Relaxed structures from a DFT study of an adlayer of AlF on Rh(111)

They can include metastable forms and reference structures, such as a clean host or a free molecule. Learned potentials proposed many of the starting structures, and made any amorphous part.

A slab (AlFRh64), relaxed in rev-vdW-DF2 with the first 32 atoms held:
66
Lattice="10.7803 0 0 -5.3901 9.336 0 0 0 22.5" pbc="T T F"
Rh 0 1.556 6
Rh 2.695 1.556 6
Rh 5.39 1.556 6
Rh 8.085 1.556 6
Rh -1.347 3.89 6
Rh 1.347 3.89 6
Rh 4.043 3.89 6
Rh 6.738 3.89 6
Rh -2.695 6.224 6
Rh 0 6.224 6
Rh 2.695 6.224 6
Rh 5.39 6.224 6
Rh -4.043 8.558 6
Rh -1.348 8.558 6
Rh 1.348 8.558 6
Rh 4.043 8.558 6
Rh 1.347 0.778 8.2
Rh 4.043 0.778 8.2
Rh 6.738 0.778 8.2
Rh 9.433 0.778 8.2
Rh 0 3.112 8.2
Rh 2.695 3.112 8.2
Rh 5.39 3.112 8.2
Rh 8.085 3.112 8.2
Rh -1.347 5.446 8.2
Rh 1.347 5.446 8.2
Rh 4.043 5.446 8.2
Rh 6.738 5.446 8.2
Rh -2.695 7.78 8.2
Rh 0 7.78 8.2
Rh 2.695 7.78 8.2
Rh 5.39 7.78 8.2
Rh 2.691 0.002 10.366
Rh 5.391 0.003 10.366
Rh 8.075 0.003 10.363
Rh 10.773 0.003 10.367
Rh 1.342 2.336 10.37
Rh 4.042 2.339 10.364
Rh 6.731 2.336 10.391
Rh 9.424 2.339 10.363
Rh -0.009 4.667 10.373
Rh 2.694 4.667 10.374
Rh 5.384 4.664 10.364
Rh 8.082 4.663 10.366
Rh -1.353 7.004 10.371
Rh 1.342 7.008 10.373
Rh 4.037 7.003 10.371
Rh 6.732 7.002 10.366
Rh -0.005 1.562 12.536
Rh 2.683 1.558 12.535
Rh -1.349 3.897 12.541
Rh 1.336 3.892 12.536
Rh 4.023 3.899 12.54
Rh -2.703 6.231 12.537
Rh -0.007 6.226 12.534
Rh 2.686 6.23 12.537
Rh 5.381 6.231 12.535
Rh -4.051 8.561 12.528
Rh -1.36 8.559 12.536
Rh 1.339 8.552 12.541
Rh 4.034 8.557 12.536
Rh 5.333 1.534 12.568
Rh 8.127 1.53 12.567
Rh 6.726 3.949 12.569
Al 6.735 2.333 14.43
F 6.732 2.333 16.086

A slab (AlFRh64), relaxed in rev-vdW-DF2 with the first 32 atoms held:
66
Lattice="10.7803 0 0 -5.3901 9.336 0 0 0 22.5" pbc="T T F"
Rh 0 1.556 6
Rh 2.695 1.556 6
Rh 5.39 1.556 6
Rh 8.085 1.556 6
Rh -1.347 3.89 6
Rh 1.347 3.89 6
Rh 4.043 3.89 6
Rh 6.738 3.89 6
Rh -2.695 6.224 6
Rh 0 6.224 6
Rh 2.695 6.224 6
Rh 5.39 6.224 6
Rh -4.043 8.558 6
Rh -1.348 8.558 6
Rh 1.348 8.558 6
Rh 4.043 8.558 6
Rh 1.347 0.778 8.2
Rh 4.043 0.778 8.2
Rh 6.738 0.778 8.2
Rh 9.433 0.778 8.2
Rh 0 3.112 8.2
Rh 2.695 3.112 8.2
Rh 5.39 3.112 8.2
Rh 8.085 3.112 8.2
Rh -1.347 5.446 8.2
Rh 1.347 5.446 8.2
Rh 4.043 5.446 8.2
Rh 6.738 5.446 8.2
Rh -2.695 7.78 8.2
Rh 0 7.78 8.2
Rh 2.695 7.78 8.2
Rh 5.39 7.78 8.2
Rh -0.005 0.009 10.371
Rh 2.687 0.001 10.353
Rh 5.38 0.009 10.371
Rh 8.077 0.007 10.364
Rh -1.348 2.339 10.37
Rh 1.346 2.342 10.379
Rh 4.031 2.342 10.375
Rh 6.726 2.34 10.37
Rh -0.01 4.676 10.353
Rh 2.688 4.667 10.379
Rh 5.386 4.676 10.353
Rh 8.078 4.672 10.372
Rh -1.353 7.008 10.372
Rh 1.345 7.003 10.37
Rh 4.033 7.003 10.371
Rh 6.731 7.007 10.371
Rh -0.017 1.561 12.55
Rh 5.386 1.56 12.548
Rh 8.076 1.563 12.531
Rh -1.362 3.897 12.532
Rh 6.728 3.898 12.532
Rh -2.705 6.231 12.534
Rh -0.012 6.236 12.532
Rh 2.684 6.239 12.55
Rh 5.383 6.233 12.532
Rh -4.052 8.563 12.532
Rh -1.359 8.565 12.532
Rh 1.339 8.565 12.531
Rh 4.03 8.567 12.531
Rh 2.688 1.527 12.568
Rh 1.297 3.921 12.572
Rh 4.068 3.914 12.569
Al 2.681 3.121 14.453
F 2.681 3.119 16.107

A slab (AlFRh64), relaxed in rev-vdW-DF2 with the first 32 atoms held:
66
Lattice="10.7803 0 0 -5.3901 9.336 0 0 0 22.5" pbc="T T F"
Rh 0 1.556 6
Rh 2.695 1.556 6
Rh 5.39 1.556 6
Rh 8.085 1.556 6
Rh -1.347 3.89 6
Rh 1.347 3.89 6
Rh 4.043 3.89 6
Rh 6.738 3.89 6
Rh -2.695 6.224 6
Rh 0 6.224 6
Rh 2.695 6.224 6
Rh 5.39 6.224 6
Rh -4.043 8.558 6
Rh -1.348 8.558 6
Rh 1.348 8.558 6
Rh 4.043 8.558 6
Rh 1.347 0.778 8.2
Rh 4.043 0.778 8.2
Rh 6.738 0.778 8.2
Rh 9.433 0.778 8.2
Rh 0 3.112 8.2
Rh 2.695 3.112 8.2
Rh 5.39 3.112 8.2
Rh 8.085 3.112 8.2
Rh -1.347 5.446 8.2
Rh 1.347 5.446 8.2
Rh 4.043 5.446 8.2
Rh 6.738 5.446 8.2
Rh -2.695 7.78 8.2
Rh 0 7.78 8.2
Rh 2.695 7.78 8.2
Rh 5.39 7.78 8.2
Rh 2.69 0.008 10.373
Rh 5.385 0.003 10.37
Rh 8.08 0.002 10.366
Rh 10.775 0.004 10.37
Rh 1.349 2.339 10.366
Rh 4.033 2.338 10.362
Rh 6.731 2.338 10.366
Rh 9.429 2.338 10.366
Rh -0.001 4.675 10.363
Rh 2.689 4.672 10.39
Rh 5.382 4.675 10.363
Rh 8.08 4.671 10.37
Rh -1.349 7.003 10.374
Rh 1.341 7 10.363
Rh 4.039 6.999 10.366
Rh 6.728 7.003 10.373
Rh -0.012 1.559 12.536
Rh 2.687 1.552 12.54
Rh 5.382 1.557 12.535
Rh 8.077 1.561 12.527
Rh -1.358 3.893 12.535
Rh 6.733 3.898 12.535
Rh -2.706 6.228 12.536
Rh -0.019 6.236 12.539
Rh 5.389 6.233 12.54
Rh -4.049 8.562 12.533
Rh -1.356 8.566 12.536
Rh 1.339 8.566 12.534
Rh 4.036 8.567 12.536
Rh 1.29 3.87 12.569
Rh 4.085 3.865 12.565
Rh 2.684 6.284 12.566
Al 2.695 4.668 14.428
F 2.698 4.673 16.083

A slab (Al4F4Rh64), relaxed in rev-vdW-DF2 with the first 32 atoms held:
72
Lattice="10.7803 0 0 -5.3901 9.336 0 0 0 22.5" pbc="T T F"
Rh 0 1.556 6
Rh 2.695 1.556 6
Rh 5.39 1.556 6
Rh 8.085 1.556 6
Rh -1.347 3.89 6
Rh 1.347 3.89 6
Rh 4.043 3.89 6
Rh 6.738 3.89 6
Rh -2.695 6.224 6
Rh 0 6.224 6
Rh 2.695 6.224 6
Rh 5.39 6.224 6
Rh -4.043 8.558 6
Rh -1.348 8.558 6
Rh 1.348 8.558 6
Rh 4.043 8.558 6
Rh 1.347 0.778 8.2
Rh 4.043 0.778 8.2
Rh 6.738 0.778 8.2
Rh 9.433 0.778 8.2
Rh 0 3.112 8.2
Rh 2.695 3.112 8.2
Rh 5.39 3.112 8.2
Rh 8.085 3.112 8.2
Rh -1.347 5.446 8.2
Rh 1.347 5.446 8.2
Rh 4.043 5.446 8.2
Rh 6.738 5.446 8.2
Rh -2.695 7.78 8.2
Rh 0 7.78 8.2
Rh 2.695 7.78 8.2
Rh 5.39 7.78 8.2
Rh 2.703 0.01 10.37
Rh 8.075 0 10.365
Rh 10.773 0.002 10.375
Rh 1.356 2.344 10.37
Rh 4.033 2.333 10.387
Rh 6.727 2.334 10.365
Rh 9.425 2.336 10.375
Rh 0.008 4.678 10.37
Rh 2.686 4.667 10.387
Rh 5.379 4.668 10.365
Rh 8.078 4.67 10.375
Rh -1.339 7.012 10.37
Rh 1.338 7.001 10.387
Rh 4.032 7.002 10.365
Rh 6.73 7.004 10.375
Rh -0.009 9.334 10.387
Rh -0.019 1.556 12.539
Rh 8.091 1.569 12.536
Rh -1.366 3.889 12.539
Rh 6.743 3.903 12.536
Rh -2.714 6.224 12.538
Rh 5.396 6.237 12.536
Rh -4.061 8.558 12.539
Rh 4.048 8.571 12.536
Rh 2.624 1.533 12.591
Rh 5.418 1.579 12.609
Rh 1.277 3.867 12.591
Rh 4.071 3.914 12.609
Rh -0.072 6.2 12.589
Rh 2.723 6.248 12.61
Rh -1.418 8.534 12.591
Rh 1.376 8.581 12.61
Al 4 2.313 14.477
Al 2.651 4.646 14.477
Al 1.297 6.976 14.477
Al -0.044 9.314 14.477
F 4.588 1.096 15.735
F 3.24 3.431 15.735
F 1.887 5.761 15.734
F 0.539 8.095 15.734

A slab (Al4F4Rh64), relaxed in rev-vdW-DF2 with the first 32 atoms held:
72
Lattice="10.7803 0 0 -5.3901 9.336 0 0 0 22.5" pbc="T T F"
Rh 0 1.556 6
Rh 2.695 1.556 6
Rh 5.39 1.556 6
Rh 8.085 1.556 6
Rh -1.347 3.89 6
Rh 1.347 3.89 6
Rh 4.043 3.89 6
Rh 6.738 3.89 6
Rh -2.695 6.224 6
Rh 0 6.224 6
Rh 2.695 6.224 6
Rh 5.39 6.224 6
Rh -4.043 8.558 6
Rh -1.348 8.558 6
Rh 1.348 8.558 6
Rh 4.043 8.558 6
Rh 1.347 0.778 8.2
Rh 4.043 0.778 8.2
Rh 6.738 0.778 8.2
Rh 9.433 0.778 8.2
Rh 0 3.112 8.2
Rh 2.695 3.112 8.2
Rh 5.39 3.112 8.2
Rh 8.085 3.112 8.2
Rh -1.347 5.446 8.2
Rh 1.347 5.446 8.2
Rh 4.043 5.446 8.2
Rh 6.738 5.446 8.2
Rh -2.695 7.78 8.2
Rh 0 7.78 8.2
Rh 2.695 7.78 8.2
Rh 5.39 7.78 8.2
Rh 2.683 0.006 10.366
Rh 5.38 0.006 10.379
Rh 8.082 0.002 10.351
Rh 10.776 0.002 10.397
Rh 1.344 2.336 10.397
Rh 4.031 2.341 10.366
Rh 6.728 2.34 10.379
Rh 9.429 2.336 10.351
Rh -0.004 4.67 10.351
Rh 2.691 4.67 10.397
Rh 5.379 4.675 10.366
Rh 8.075 4.674 10.379
Rh -1.358 7.008 10.379
Rh 1.344 7.004 10.351
Rh 4.039 7.004 10.397
Rh 6.726 7.008 10.366
Rh 5.405 1.547 12.547
Rh 8.084 1.557 12.524
Rh -1.349 3.891 12.524
Rh 6.753 3.881 12.547
Rh -2.68 6.215 12.547
Rh -0.002 6.225 12.524
Rh -1.333 8.549 12.547
Rh 1.346 8.559 12.524
Rh 2.734 1.533 12.607
Rh -0.05 1.585 12.612
Rh 1.298 3.919 12.612
Rh 4.082 3.868 12.607
Rh 5.429 6.202 12.607
Rh 2.645 6.253 12.612
Rh -4.003 8.536 12.607
Rh 3.993 8.587 12.612
Al 1.313 0.797 14.49
Al 2.665 3.128 14.491
Al 4.008 5.465 14.49
Al 5.36 7.797 14.491
F 1.912 2.007 15.746
F 3.255 4.344 15.746
F 4.606 6.676 15.746
F -4.831 9.012 15.746

A slab (Al6F6Rh64), relaxed in rev-vdW-DF2 with the first 32 atoms held:
76
Lattice="10.7803 0 0 -5.3901 9.336 0 0 0 22.5" pbc="T T F"
Rh 0 1.556 6
Rh 2.695 1.556 6
Rh 5.39 1.556 6
Rh 8.085 1.556 6
Rh -1.347 3.89 6
Rh 1.347 3.89 6
Rh 4.043 3.89 6
Rh 6.738 3.89 6
Rh -2.695 6.224 6
Rh 0 6.224 6
Rh 2.695 6.224 6
Rh 5.39 6.224 6
Rh -4.043 8.558 6
Rh -1.348 8.558 6
Rh 1.348 8.558 6
Rh 4.043 8.558 6
Rh 1.347 0.778 8.2
Rh 4.043 0.778 8.2
Rh 6.738 0.778 8.2
Rh 9.433 0.778 8.2
Rh 0 3.112 8.2
Rh 2.695 3.112 8.2
Rh 5.39 3.112 8.2
Rh 8.085 3.112 8.2
Rh -1.347 5.446 8.2
Rh 1.347 5.446 8.2
Rh 4.043 5.446 8.2
Rh 6.738 5.446 8.2
Rh -2.695 7.78 8.2
Rh 0 7.78 8.2
Rh 2.695 7.78 8.2
Rh 5.39 7.78 8.2
Rh 2.711 0.012 10.414
Rh 8.078 0.002 10.357
Rh 1.359 2.345 10.406
Rh 4.022 2.331 10.377
Rh 6.727 2.334 10.365
Rh -1.354 2.353 10.364
Rh -2.685 4.663 10.368
Rh 0.016 4.68 10.414
Rh 2.678 4.658 10.381
Rh 5.383 4.67 10.357
Rh -4.049 7.021 10.364
Rh -1.336 7.013 10.406
Rh 1.327 6.999 10.377
Rh 4.032 7.002 10.365
Rh -5.38 9.331 10.368
Rh -0.017 9.326 10.381
Rh -0.086 1.525 12.517
Rh 8.079 1.567 12.534
Rh 6.737 3.895 12.536
Rh -2.781 6.193 12.517
Rh 5.384 6.235 12.533
Rh 4.042 8.563 12.536
Rh 5.417 1.577 12.579
Rh -1.378 3.889 12.553
Rh 4.078 3.915 12.563
Rh 2.722 6.245 12.579
Rh -4.073 8.557 12.553
Rh 1.383 8.583 12.563
Rh 2.668 1.536 12.717
Rh 1.301 3.897 12.717
Rh -0.027 6.204 12.717
Rh -1.394 8.565 12.717
Al 5.505 0.078 14.508
Al 1.033 2.158 14.493
Al 4.168 2.401 14.509
Al 2.811 4.747 14.508
Al -1.662 6.825 14.493
Al 1.474 7.069 14.509
F 3.594 3.636 15.747
F 0.899 8.304 15.747
F 4.841 1.242 15.764
F 2.147 5.912 15.765
F 0.961 2.116 16.156
F -1.735 6.787 16.156

A slab (Al6F6Rh64), relaxed in rev-vdW-DF2 with the first 32 atoms held:
76
Lattice="10.7803 0 0 -5.3901 9.336 0 0 0 22.5" pbc="T T F"
Rh 0 1.556 6
Rh 2.695 1.556 6
Rh 5.39 1.556 6
Rh 8.085 1.556 6
Rh -1.347 3.89 6
Rh 1.347 3.89 6
Rh 4.043 3.89 6
Rh 6.738 3.89 6
Rh -2.695 6.224 6
Rh 0 6.224 6
Rh 2.695 6.224 6
Rh 5.39 6.224 6
Rh -4.043 8.558 6
Rh -1.348 8.558 6
Rh 1.348 8.558 6
Rh 4.043 8.558 6
Rh 1.347 0.778 8.2
Rh 4.043 0.778 8.2
Rh 6.738 0.778 8.2
Rh 9.433 0.778 8.2
Rh 0 3.112 8.2
Rh 2.695 3.112 8.2
Rh 5.39 3.112 8.2
Rh 8.085 3.112 8.2
Rh -1.347 5.446 8.2
Rh 1.347 5.446 8.2
Rh 4.043 5.446 8.2
Rh 6.738 5.446 8.2
Rh -2.695 7.78 8.2
Rh 0 7.78 8.2
Rh 2.695 7.78 8.2
Rh 5.39 7.78 8.2
Rh 4.035 2.349 10.347
Rh 6.734 2.348 10.348
Rh -0.002 0.014 10.396
Rh 5.386 0 10.372
Rh -1.346 2.345 10.384
Rh 1.333 2.346 10.386
Rh -0.003 4.656 10.403
Rh 2.69 4.664 10.406
Rh 5.387 4.668 10.406
Rh 8.084 4.663 10.399
Rh -1.352 6.996 10.361
Rh 1.341 6.996 10.363
Rh 4.039 7.006 10.37
Rh 6.731 7.006 10.371
Rh -2.707 9.329 10.363
Rh 2.701 9.329 10.365
Rh 2.757 1.527 12.523
Rh 8.015 1.533 12.523
Rh 5.382 1.573 12.521
Rh -1.353 8.579 12.539
Rh 1.332 8.582 12.539
Rh 4.043 3.86 12.632
Rh 6.716 3.862 12.628
Rh -2.712 6.284 12.598
Rh -0.016 6.277 12.6
Rh 2.68 6.285 12.601
Rh 5.375 6.279 12.607
Rh -4.048 8.578 12.555
Rh 4.023 8.579 12.55
Rh -0.004 1.532 12.679
Rh -1.376 3.913 12.677
Rh 1.352 3.91 12.674
Al 1.555 2.233 14.464
Al 9.225 2.234 14.467
Al -1.367 5.52 14.532
Al 1.332 5.52 14.53
Al 4.029 5.471 14.506
Al 6.717 5.471 14.505
F 5.374 5.376 15.755
F -2.728 5.492 15.765
F -0.017 5.52 15.777
F 2.693 5.487 15.764
F 1.712 2.316 16.12
F 9.065 2.316 16.122

A slab (Al6F6Rh64), relaxed in rev-vdW-DF2 with the first 32 atoms held:
76
Lattice="10.7803 0 0 -5.3901 9.336 0 0 0 22.5" pbc="T T F"
Rh 0 1.556 6
Rh 2.695 1.556 6
Rh 5.39 1.556 6
Rh 8.085 1.556 6
Rh -1.347 3.89 6
Rh 1.347 3.89 6
Rh 4.043 3.89 6
Rh 6.738 3.89 6
Rh -2.695 6.224 6
Rh 0 6.224 6
Rh 2.695 6.224 6
Rh 5.39 6.224 6
Rh -4.043 8.558 6
Rh -1.348 8.558 6
Rh 1.348 8.558 6
Rh 4.043 8.558 6
Rh 1.347 0.778 8.2
Rh 4.043 0.778 8.2
Rh 6.738 0.778 8.2
Rh 9.433 0.778 8.2
Rh 0 3.112 8.2
Rh 2.695 3.112 8.2
Rh 5.39 3.112 8.2
Rh 8.085 3.112 8.2
Rh -1.347 5.446 8.2
Rh 1.347 5.446 8.2
Rh 4.043 5.446 8.2
Rh 6.738 5.446 8.2
Rh -2.695 7.78 8.2
Rh 0 7.78 8.2
Rh 2.695 7.78 8.2
Rh 5.39 7.78 8.2
Rh -1.348 7.006 10.344
Rh 2.673 0.002 10.413
Rh 5.372 0.001 10.391
Rh 8.076 0.002 10.36
Rh 1.351 2.332 10.379
Rh 4.024 2.337 10.388
Rh 6.738 2.347 10.362
Rh 9.432 2.333 10.364
Rh 0 4.669 10.36
Rh 2.705 4.66 10.387
Rh 5.377 4.69 10.394
Rh 8.077 4.664 10.363
Rh 1.346 7.007 10.365
Rh 4.05 7.003 10.385
Rh 6.72 7.017 10.404
Rh -5.38 9.328 10.388
Rh 8.061 1.576 12.531
Rh -1.368 3.897 12.531
Rh 6.738 3.887 12.547
Rh -2.629 6.184 12.516
Rh -0.014 6.235 12.524
Rh -0.05 1.591 12.588
Rh 5.428 1.575 12.563
Rh 1.299 3.918 12.598
Rh 4.09 3.87 12.608
Rh 2.644 6.248 12.591
Rh -1.342 8.513 12.586
Rh 1.324 8.57 12.557
Rh 3.982 8.596 12.566
Rh 2.71 1.558 12.659
Rh 5.392 6.196 12.709
Rh -4.031 8.567 12.741
Al 10.61 0.105 14.516
Al 4.13 0.74 14.468
Al 1.315 2.352 14.507
Al 2.7 4.673 14.484
Al -3.757 6.817 14.488
Al 3.899 7.078 14.506
F 2.061 3.494 15.739
F 3.335 5.846 15.748
F 0.565 1.238 15.762
F 4.438 8.323 15.752
F 4.108 0.774 16.131
F -3.717 6.761 16.151

A slab (Al6F6Rh64), relaxed in rev-vdW-DF2 with the first 32 atoms held:
76
Lattice="10.7803 0 0 -5.3901 9.336 0 0 0 22.5" pbc="T T F"
Rh 0 1.556 6
Rh 2.695 1.556 6
Rh 5.39 1.556 6
Rh 8.085 1.556 6
Rh -1.347 3.89 6
Rh 1.347 3.89 6
Rh 4.043 3.89 6
Rh 6.738 3.89 6
Rh -2.695 6.224 6
Rh 0 6.224 6
Rh 2.695 6.224 6
Rh 5.39 6.224 6
Rh -4.043 8.558 6
Rh -1.348 8.558 6
Rh 1.348 8.558 6
Rh 4.043 8.558 6
Rh 1.347 0.778 8.2
Rh 4.043 0.778 8.2
Rh 6.738 0.778 8.2
Rh 9.433 0.778 8.2
Rh 0 3.112 8.2
Rh 2.695 3.112 8.2
Rh 5.39 3.112 8.2
Rh 8.085 3.112 8.2
Rh -1.347 5.446 8.2
Rh 1.347 5.446 8.2
Rh 4.043 5.446 8.2
Rh 6.738 5.446 8.2
Rh -2.695 7.78 8.2
Rh 0 7.78 8.2
Rh 2.695 7.78 8.2
Rh 5.39 7.78 8.2
Rh -0.002 0.005 10.343
Rh 2.701 0.021 10.412
Rh 5.373 0.002 10.374
Rh 8.075 0.001 10.36
Rh -1.347 2.343 10.372
Rh 1.364 2.335 10.412
Rh 4.014 2.32 10.39
Rh 6.729 2.335 10.364
Rh -2.692 4.675 10.386
Rh 0.02 4.666 10.392
Rh 2.685 4.659 10.377
Rh 5.381 4.67 10.366
Rh -4.041 7.006 10.374
Rh -1.342 7.024 10.39
Rh 1.331 6.998 10.374
Rh 4.034 7.002 10.362
Rh -0.082 1.524 12.529
Rh 8.075 1.567 12.536
Rh 6.743 3.901 12.542
Rh 5.391 6.227 12.543
Rh -4.125 8.531 12.525
Rh 4.031 8.563 12.524
Rh 5.415 1.582 12.568
Rh -1.373 3.897 12.558
Rh 4.074 3.904 12.562
Rh -2.714 6.224 12.554
Rh -0.067 6.202 12.587
Rh 2.724 6.25 12.588
Rh 1.382 8.577 12.59
Rh 1.307 3.921 12.685
Rh -1.348 8.53 12.684
Rh 2.642 1.54 12.944
Al 5.522 0.068 14.507
Al 0.853 2.402 14.526
Al 2.825 4.752 14.503
Al 1.299 6.973 14.476
Al -2.89 8.879 14.522
Al 4.292 2.479 14.55
F 2.005 5.839 15.738
F 0.668 8.15 15.738
F 5.033 1.323 15.771
F 3.666 3.701 15.769
F 0.686 2.495 16.179
F -2.892 8.678 16.174

A slab (Al8F8Rh64), relaxed in rev-vdW-DF2 with the first 32 atoms held:
80
Lattice="10.7803 0 0 -5.3901 9.336 0 0 0 22.5" pbc="T T F"
Rh 0 1.556 6
Rh 2.695 1.556 6
Rh 5.39 1.556 6
Rh 8.085 1.556 6
Rh -1.347 3.89 6
Rh 1.347 3.89 6
Rh 4.043 3.89 6
Rh 6.738 3.89 6
Rh -2.695 6.224 6
Rh 0 6.224 6
Rh 2.695 6.224 6
Rh 5.39 6.224 6
Rh -4.043 8.558 6
Rh -1.348 8.558 6
Rh 1.348 8.558 6
Rh 4.043 8.558 6
Rh 1.347 0.778 8.2
Rh 4.043 0.778 8.2
Rh 6.738 0.778 8.2
Rh 9.433 0.778 8.2
Rh 0 3.112 8.2
Rh 2.695 3.112 8.2
Rh 5.39 3.112 8.2
Rh 8.085 3.112 8.2
Rh -1.347 5.446 8.2
Rh 1.347 5.446 8.2
Rh 4.043 5.446 8.2
Rh 6.738 5.446 8.2
Rh -2.695 7.78 8.2
Rh 0 7.78 8.2
Rh 2.695 7.78 8.2
Rh 5.39 7.78 8.2
Rh 0.008 0.007 10.399
Rh 5.398 0.007 10.399
Rh -1.341 2.342 10.397
Rh 1.329 2.33 10.372
Rh 4.049 2.342 10.397
Rh 6.719 2.33 10.372
Rh -2.687 4.675 10.399
Rh -0.018 4.662 10.358
Rh 2.703 4.675 10.399
Rh 5.373 4.662 10.358
Rh -4.037 7.01 10.398
Rh -1.366 6.998 10.372
Rh 1.354 7.01 10.397
Rh 4.024 6.998 10.372
Rh -2.713 9.33 10.358
Rh 2.677 9.33 10.358
Rh 2.692 1.556 12.539
Rh 8.082 1.556 12.539
Rh 1.338 3.904 12.538
Rh 6.728 3.904 12.538
Rh -0.003 6.224 12.539
Rh 5.387 6.224 12.539
Rh -1.357 8.572 12.538
Rh 4.033 8.572 12.538
Rh -1.349 3.903 12.577
Rh 4.041 3.903 12.577
Rh -4.044 8.571 12.577
Rh 1.346 8.571 12.577
Rh -0.012 1.561 12.858
Rh 5.378 1.561 12.858
Rh -2.707 6.229 12.858
Rh 2.683 6.229 12.858
Al 1.537 2.452 14.534
Al 6.926 2.452 14.534
Al -1.158 7.12 14.534
Al 4.231 7.12 14.534
Al 3.843 0.676 14.552
Al 9.232 0.676 14.552
Al 1.148 5.344 14.552
Al 6.537 5.344 14.553
F 2.687 1.564 15.72
F 8.076 1.565 15.72
F 1.344 3.896 15.716
F 6.732 3.896 15.716
F -0.008 6.232 15.72
F 5.382 6.233 15.72
F -1.351 8.564 15.715
F 4.037 8.564 15.716

A slab (Al8F8Rh64), relaxed in rev-vdW-DF2 with the first 32 atoms held:
80
Lattice="10.7803 0 0 -5.3901 9.336 0 0 0 22.5" pbc="T T F"
Rh 0 1.556 6
Rh 2.695 1.556 6
Rh 5.39 1.556 6
Rh 8.085 1.556 6
Rh -1.347 3.89 6
Rh 1.347 3.89 6
Rh 4.043 3.89 6
Rh 6.738 3.89 6
Rh -2.695 6.224 6
Rh 0 6.224 6
Rh 2.695 6.224 6
Rh 5.39 6.224 6
Rh -4.043 8.558 6
Rh -1.348 8.558 6
Rh 1.348 8.558 6
Rh 4.043 8.558 6
Rh 1.347 0.778 8.2
Rh 4.043 0.778 8.2
Rh 6.738 0.778 8.2
Rh 9.433 0.778 8.2
Rh 0 3.112 8.2
Rh 2.695 3.112 8.2
Rh 5.39 3.112 8.2
Rh 8.085 3.112 8.2
Rh -1.347 5.446 8.2
Rh 1.347 5.446 8.2
Rh 4.043 5.446 8.2
Rh 6.738 5.446 8.2
Rh -2.695 7.78 8.2
Rh 0 7.78 8.2
Rh 2.695 7.78 8.2
Rh 5.39 7.78 8.2
Rh 2.683 0.009 10.386
Rh 5.394 0.005 10.395
Rh 1.349 2.331 10.372
Rh 4.036 2.332 10.428
Rh 6.72 2.329 10.375
Rh -1.355 2.353 10.365
Rh -2.69 4.683 10.395
Rh -0.013 4.664 10.359
Rh 2.707 4.675 10.393
Rh 5.371 4.661 10.36
Rh -4.032 7.007 10.398
Rh -1.365 6.994 10.366
Rh 1.354 7.009 10.395
Rh 4.023 7 10.379
Rh -5.379 9.321 10.367
Rh 2.675 9.327 10.359
Rh 1.328 3.911 12.537
Rh 6.731 3.908 12.533
Rh -0.006 6.225 12.538
Rh 5.386 6.227 12.545
Rh -1.353 8.563 12.526
Rh -0.039 1.553 12.553
Rh 8.104 1.55 12.552
Rh -1.356 3.9 12.58
Rh 4.035 3.915 12.564
Rh -4.059 8.569 12.563
Rh 1.351 8.569 12.571
Rh 4.034 8.588 12.563
Rh 2.664 1.574 12.765
Rh 5.4 1.57 12.784
Rh 2.682 6.229 12.848
Rh -2.712 6.23 12.859
Al 4.005 0.631 14.514
Al 1.162 2.423 14.522
Al 6.935 2.432 14.519
Al -1.171 7.105 14.537
Al 4.213 7.12 14.54
Al 9.419 0.762 14.633
Al 1.171 5.348 14.554
Al 6.527 5.332 14.554
F 0.004 1.55 15.674
F 8.075 1.56 15.687
F 1.319 3.882 15.702
F 6.712 3.873 15.704
F 0.001 6.237 15.715
F 5.362 6.209 15.716
F 4.043 8.545 15.703
F -1.342 8.575 15.744

A slab (Al8F8Rh64), relaxed in rev-vdW-DF2 with the first 32 atoms held:
80
Lattice="10.7803 0 0 -5.3901 9.336 0 0 0 22.5" pbc="T T F"
Rh 0 1.556 6
Rh 2.695 1.556 6
Rh 5.39 1.556 6
Rh 8.085 1.556 6
Rh -1.347 3.89 6
Rh 1.347 3.89 6
Rh 4.043 3.89 6
Rh 6.738 3.89 6
Rh -2.695 6.224 6
Rh 0 6.224 6
Rh 2.695 6.224 6
Rh 5.39 6.224 6
Rh -4.043 8.558 6
Rh -1.348 8.558 6
Rh 1.348 8.558 6
Rh 4.043 8.558 6
Rh 1.347 0.778 8.2
Rh 4.043 0.778 8.2
Rh 6.738 0.778 8.2
Rh 9.433 0.778 8.2
Rh 0 3.112 8.2
Rh 2.695 3.112 8.2
Rh 5.39 3.112 8.2
Rh 8.085 3.112 8.2
Rh -1.347 5.446 8.2
Rh 1.347 5.446 8.2
Rh 4.043 5.446 8.2
Rh 6.738 5.446 8.2
Rh -2.695 7.78 8.2
Rh 0 7.78 8.2
Rh 2.695 7.78 8.2
Rh 5.39 7.78 8.2
Rh 2.706 0.011 10.399
Rh 5.37 0.006 10.382
Rh 8.093 0.007 10.396
Rh 1.359 2.344 10.399
Rh 4.023 2.327 10.387
Rh 6.741 2.334 10.391
Rh 9.417 2.325 10.354
Rh 0.01 4.677 10.39
Rh 2.684 4.657 10.384
Rh 5.388 4.675 10.392
Rh 8.061 4.661 10.366
Rh -1.336 7.011 10.391
Rh 1.334 6.998 10.361
Rh 4.049 7.013 10.398
Rh 6.719 7 10.353
Rh 5.374 9.332 10.366
Rh -0.018 1.569 12.527
Rh -1.356 3.889 12.523
Rh -2.709 6.238 12.521
Rh 2.683 6.247 12.541
Rh -4.05 8.556 12.53
Rh 1.352 8.551 12.543
Rh 2.664 1.552 12.644
Rh 5.416 1.565 12.59
Rh 8.073 1.573 12.572
Rh 4.056 3.921 12.591
Rh -0.008 6.234 12.571
Rh 5.389 6.227 12.571
Rh 6.714 3.89 12.706
Rh 1.307 3.9 12.815
Rh -1.37 8.537 12.814
Rh 4.041 8.568 12.857
Al 0.224 0.142 14.527
Al 4.115 2.384 14.496
Al -0.219 3.015 14.533
Al -2.537 4.772 14.483
Al 2.763 4.821 14.532
Al -2.903 7.662 14.534
Al 0.158 9.328 14.533
Al 2.538 7.701 14.559
F 0.015 1.582 15.708
F -1.404 3.88 15.689
F -2.742 6.202 15.686
F 2.702 6.237 15.733
F -4.025 8.578 15.713
F 1.352 8.569 15.737
F 4.794 1.194 15.755
F 3.424 3.568 15.756
